Relaxed point defects in AsPB2 (P-4m2)

Each is one defect in a periodic cell, named by the atoms that it adds and removes. Nearby atoms may have rearranged, and its site needn't be the most stable one. Unless it was free, the lattice is the bulk crystal's, which may come from another functional.

One interstitial H atom (As17B34HP17, charge +1), loosely relaxed in r2SCAN:
69
Lattice="-3.2933 0 -9.323 -9.8799 -3.2933 0 -6.5866 6.5866 4.6615" pbc="T T T"
B -13.499 -1.646 -8.313
B -9.79 -1.646 -8.079
H -12.295 -1.544 -7.815
P -8.166 -1.648 -6.977
P -11.524 1.64 -6.995
P -8.25 1.648 -6.991
P -5.013 1.645 -6.991
P -11.243 -1.647 -6.801
B -14.823 0.004 -5.89
B -8.216 0.005 -5.878
B -4.939 -0.004 -5.891
B -11.532 3.289 -5.886
B -8.233 3.293 -5.88
B -11.495 0.022 -5.842
As -13.176 -0.006 -4.665
As -6.576 0.004 -4.652
As -3.296 0.005 -4.665
As -16.466 3.292 -4.65
As -13.178 3.294 -4.669
As -9.879 3.295 -4.661
As -6.585 3.293 -4.656
As -9.84 0.014 -4.624
B -9.875 -1.644 -3.42
B -6.589 -1.645 -3.432
B -16.461 1.648 -3.431
B -3.301 1.647 -3.438
B -13.181 1.653 -3.448
B -9.876 1.662 -3.416
B -6.585 1.651 -3.427
B -13.144 4.939 -3.44
B -9.878 4.945 -3.428
P -11.537 -1.647 -2.344
P -8.229 -1.645 -2.322
P -14.816 1.647 -2.333
P -4.942 1.649 -2.328
P -11.543 1.659 -2.35
P -8.226 1.652 -2.32
P -11.514 4.937 -2.33
P -8.222 4.941 -2.336
B -11.571 0.019 -1.26
B -1.685 -0.015 -1.258
B -8.239 -0.006 -1.213
B -4.953 -0.002 -1.224
B -18.092 3.268 -1.191
B -14.802 3.289 -1.217
B -11.528 3.292 -1.223
B -8.236 3.3 -1.217
B -4.951 3.297 -1.224
As -9.933 0.043 -0.058
As -13.192 0.006 -0.005
As -6.59 0.002 0.014
As -3.308 -0.005 -0.006
As -16.432 3.284 0.028
As -13.164 3.291 0.007
As -9.883 3.288 -0.001
As -6.59 3.295 0.001
B -13.178 1.648 1.232
B -9.892 1.642 1.236
B -6.596 1.65 1.231
B -3.341 1.648 1.214
B -9.892 4.936 1.217
B -6.585 4.93 1.243
P -14.815 1.646 2.341
P -11.534 1.647 2.333
P -11.533 4.94 2.329
P -8.249 4.929 2.315
B -14.822 3.304 3.447
B -11.533 3.298 3.437
As -6.628 6.549 4.613

One interstitial H atom (As17B34HP17, charge -1), loosely relaxed in r2SCAN:
69
Lattice="-3.2933 0 -9.323 -9.8799 -3.2933 0 -6.5866 6.5866 4.6615" pbc="T T T"
B -9.864 -1.667 -8.1
B -13.171 -1.266 -7.821
H -13.163 -0.237 -7.113
P -11.464 -1.656 -6.958
P -8.218 -1.662 -7.005
P -8.239 1.63 -7.003
P -4.996 1.642 -6.962
B -14.864 -0.001 -5.857
B -11.496 -0.004 -5.861
B -8.228 -0.014 -5.89
B -4.952 -0.015 -5.899
B -11.531 3.28 -5.9
B -8.241 3.277 -5.891
As -13.178 -0.009 -4.662
As -6.583 -0.018 -4.668
As -3.295 -0.004 -4.678
As -16.475 3.28 -4.679
As -13.179 3.281 -4.68
As -9.886 3.28 -4.672
As -9.858 -0.006 -4.647
As -6.613 3.301 -4.647
B -9.877 4.94 -3.467
B -9.874 -1.663 -3.439
B -6.588 -1.665 -3.447
B -16.478 1.649 -3.43
B -13.177 1.641 -3.444
B -9.868 1.636 -3.436
B -6.586 1.638 -3.442
B -3.292 1.638 -3.441
B -13.163 4.929 -3.449
P -11.525 1.631 -2.351
P -11.517 4.931 -2.355
P -11.524 -1.672 -2.347
P -8.229 -1.675 -2.339
P -14.82 1.637 -2.34
P -8.225 1.633 -2.338
P -4.938 1.632 -2.342
P -8.237 4.936 -2.34
B -11.528 -0.021 -1.26
B -8.229 -0.02 -1.247
B -4.942 -0.014 -1.233
B -1.636 -0.033 -1.247
B -18.102 3.277 -1.225
B -14.818 3.281 -1.23
B -11.524 3.281 -1.246
B -8.231 3.289 -1.235
B -4.941 3.281 -1.232
As -9.884 0.028 -0.058
As -9.877 -3.283 -0.023
As -13.167 -0.023 -0.019
As -6.588 -0.018 -0.008
As -3.284 -0.018 -0.02
As -16.461 3.273 -0.004
As -13.166 3.273 -0.017
As -9.882 3.3 -0.02
As -6.588 3.279 -0.01
B -13.175 1.623 1.209
B -6.592 1.635 1.222
B -3.306 1.623 1.219
B -9.884 1.661 1.2
B -9.884 4.938 1.204
B -6.585 4.922 1.22
P -14.811 1.624 2.312
P -11.534 1.631 2.317
P -8.234 1.633 2.318
P -11.527 4.928 2.313
P -8.241 4.923 2.311
B -14.826 3.255 3.415
B -11.537 3.28 3.424

One interstitial H atom (As36B72HP36, atomic moments summing to 0.5 μB), relaxed in r2SCAN:
145
Lattice="0 9.8799 -9.323 9.8799 0 -9.323 -9.8799 0 -9.323" pbc="T T T"
B 1.701 9.85 -24.48
As -0.001 6.592 -23.312
As 3.335 9.851 -23.262
B -0.004 4.944 -22.086
B -3.296 8.238 -22.084
B 0.002 8.239 -22.09
B 3.309 8.21 -22.053
P 1.642 4.937 -20.973
P -1.664 4.956 -20.999
P -4.94 8.238 -20.971
P -1.645 8.239 -20.98
P 1.647 8.23 -20.974
P 4.947 8.218 -20.966
B -1.682 3.319 -19.912
B 1.636 3.283 -19.864
B -4.933 6.596 -19.862
B -1.648 6.59 -19.876
B 1.646 6.582 -19.869
B 4.947 6.578 -19.864
B 1.644 9.878 -19.873
B 4.932 9.873 -19.872
B 8.196 9.853 -19.914
As -0.057 3.315 -18.696
As 6.569 9.873 -18.652
As 3.292 3.291 -18.636
As -6.585 6.59 -18.643
As -3.291 6.592 -18.642
As -0.001 6.581 -18.644
As 3.295 6.583 -18.645
As 0 9.878 -18.645
As 3.284 9.876 -18.647
B -0.337 1.642 -17.634
B -3.299 4.94 -17.425
B -0.006 4.926 -17.421
B 3.297 4.938 -17.418
B -6.584 8.236 -17.418
B -3.29 8.235 -17.42
B -0.002 8.229 -17.422
B 3.289 8.231 -17.423
B 6.58 8.23 -17.425
H 0.686 1.642 -16.93
P -1.751 1.645 -16.344
P -4.944 4.939 -16.316
P -1.652 4.936 -16.319
P 1.652 4.932 -16.315
P 4.946 4.945 -16.314
P -8.229 8.243 -16.314
P -4.936 8.233 -16.312
P -1.646 8.233 -16.314
P 1.644 8.23 -16.316
P 4.934 8.232 -16.318
P 8.228 8.235 -16.321
P 2.046 1.651 -16.051
B -1.653 0.004 -15.227
B -4.948 3.291 -15.213
B -1.653 3.285 -15.228
B 1.703 3.327 -15.154
B 4.96 3.303 -15.205
B -8.232 6.591 -15.212
B -4.943 6.582 -15.213
B -1.649 6.583 -15.215
B 1.647 6.583 -15.211
B 4.938 6.591 -15.211
B 8.231 6.59 -15.213
B -4.92 9.876 -15.206
B 1.646 9.878 -15.211
B 4.931 9.878 -15.212
As -3.296 0.003 -13.987
As 0.004 0.01 -13.999
As -6.59 3.291 -13.981
As -3.295 3.288 -13.988
As 0.004 3.284 -13.999
As 6.598 3.3 -13.983
As -6.586 6.583 -13.98
As -3.299 6.577 -13.992
As -0.002 6.581 -13.988
As 3.294 6.59 -13.979
As 6.582 6.595 -13.99
As -3.283 9.875 -13.983
As 3.337 3.322 -13.937
B -6.59 1.646 -12.756
B -3.296 1.645 -12.76
B 0.003 1.646 -12.765
B 6.582 1.647 -12.767
B -6.59 4.934 -12.756
B -3.295 4.934 -12.764
B 0.003 4.933 -12.768
B 6.578 4.955 -12.77
B -3.301 8.217 -12.773
B -0.002 8.229 -12.763
B 3.291 8.237 -12.755
B 3.3 1.646 -12.747
B 3.311 4.964 -12.729
P -8.239 1.647 -11.653
P -4.942 1.648 -11.65
P -1.646 1.648 -11.658
P 1.646 1.646 -11.653
P 8.222 1.646 -11.666
P -4.939 4.937 -11.651
P -1.645 4.936 -11.66
P 1.647 4.943 -11.651
P -1.664 8.216 -11.677
P 4.942 1.646 -11.648
P 4.947 4.956 -11.641
P 1.643 8.237 -11.649
B -1.645 0.002 -10.551
B -1.645 3.293 -10.552
B 1.644 3.295 -10.551
B -1.647 6.583 -10.554
B -8.243 0.011 -10.541
B -4.941 0.004 -10.543
B -4.941 3.293 -10.544
B 4.932 3.3 -10.549
B 1.647 6.59 -10.546
As -0.058 9.853 -9.376
As -6.588 0.006 -9.312
As -3.287 0.004 -9.319
As -3.287 3.295 -9.32
As 0 3.295 -9.323
As 3.285 3.295 -9.323
As 6.569 3.296 -9.329
As -3.29 6.581 -9.321
As 0 6.59 -9.322
B -6.481 1.649 -8.087
B -3.246 1.65 -8.094
B 0.008 1.646 -8.097
B 3.27 1.645 -8.1
B 6.508 1.644 -8.105
B -3.288 4.941 -8.096
B 0.002 4.942 -8.099
B 3.292 4.94 -8.1
B -0.005 8.244 -8.099
P -4.868 1.65 -6.986
P -1.622 1.649 -6.99
P 1.641 1.647 -6.993
P 4.896 1.645 -6.995
P -1.643 4.943 -6.993
P 1.648 4.943 -6.992
B -1.637 -0.001 -5.888
B -1.636 3.298 -5.887
B 1.647 3.295 -5.889
As 0.002 -0.001 -4.659
As 3.29 0.001 -4.658
As 0.003 3.296 -4.66
B -0.004 1.647 -3.44
